Relaxed crystal structures

Sc2OsAu (Fm-3m), relaxed in r2SCAN:
{"group": "Fm-3m", "cell": {"a": 6.565}, "sites": [["Sc", "8c", 0.25, 0.25, 0.25], ["Os", "4a", 0, 0, 0], ["Au", "4b", 0.5, 0.5, 0.5]]}

ScAu2Al (Fm-3m), relaxed in r2SCAN:
{"group": "Fm-3m", "cell": {"a": 6.549}, "sites": [["Sc", "4a", 0, 0, 0], ["Au", "8c", 0.25, 0.25, 0.25], ["Al", "4b", 0.5, 0.5, 0.5]]}

ScAu2Al (Fm-3m), relaxed in LDA:
{"group": "Fm-3m", "cell": {"a": 6.449}, "sites": [["Sc", "4a", 0, 0, 0], ["Au", "8c", 0.25, 0.25, 0.25], ["Al", "4b", 0.5, 0.5, 0.5]]}

ScAuGe (P63mc), relaxed in r2SCAN:
{"group": "P6_3mc", "cell": {"a": 4.324, "c": 6.914}, "sites": [["Sc", "2a", 0, 0, 0], ["Au", "2b", "1/3", "2/3", 0.1949], ["Ge", "2b", "1/3", "2/3", 0.7979]]}

ScAuGe (P63mc), relaxed in LDA:
{"group": "P6_3mc", "cell": {"a": 4.269, "c": 6.722}, "sites": [["Sc", "2a", 0, 0, 0], ["Au", "2b", "1/3", "2/3", 0.1968], ["Ge", "2b", "1/3", "2/3", 0.7956]]}

Sc2Au2Sn (P4/mbm), relaxed in r2SCAN:
{"group": "P4/mbm", "cell": {"a": 7.608, "c": 3.516}, "sites": [["Sc", "4g", 0.1671, 0.6671, 0], ["Au", "4h", 0.3701, 0.8701, 0.5], ["Sn", "2b", 0, 0, 0.5]]}

Sc2RuAu (Fm-3m), relaxed in r2SCAN:
{"group": "Fm-3m", "cell": {"a": 6.565}, "sites": [["Sc", "8c", 0.25, 0.25, 0.25], ["Ru", "4a", 0, 0, 0], ["Au", "4b", 0.5, 0.5, 0.5]]}

ScAuSi (P-6m2), relaxed in r2SCAN:
{"group": "P-6m2", "cell": {"a": 4.222, "c": 6.87}, "sites": [["Sc", "1a", 0, 0, 0], ["Sc", "1b", 0, 0, 0.5], ["Au", "2h", "1/3", "2/3", 0.2146], ["Si", "2i", "2/3", "1/3", 0.296]]}

Sc6Au5Cd (Cmmm), relaxed in r2SCAN:
{"group": "Cmmm", "cell": {"a": 4.782, "b": 14.548, "c": 6.808}, "sites": [["Sc", "4k", 0, 0, 0.2364], ["Sc", "8n", 0, 0.3296, 0.2511], ["Au", "2b", 0.5, 0, 0], ["Au", "4i", 0, 0.1718, 0], ["Au", "4j", 0, 0.1493, 0.5], ["Cd", "2c", 0.5, 0, 0.5]]}

Sc4AuAl3 (P4/mmm), relaxed in r2SCAN:
{"group": "P4/mmm", "cell": {"a": 3.408, "c": 13.308}, "sites": [["Sc", "2g", 0, 0, 0.1232], ["Sc", "2g", 0, 0, 0.3757], ["Au", "1c", 0.5, 0.5, 0], ["Al", "1d", 0.5, 0.5, 0.5], ["Al", "2h", 0.5, 0.5, 0.2519]]}

Sc4AuCd3 (P4/mmm), relaxed in r2SCAN:
{"group": "P4/mmm", "cell": {"a": 3.472, "c": 14.05}, "sites": [["Sc", "2g", 0, 0, 0.1145], ["Sc", "2g", 0, 0, 0.3721], ["Au", "1c", 0.5, 0.5, 0], ["Cd", "1d", 0.5, 0.5, 0.5], ["Cd", "2h", 0.5, 0.5, 0.2461]]}
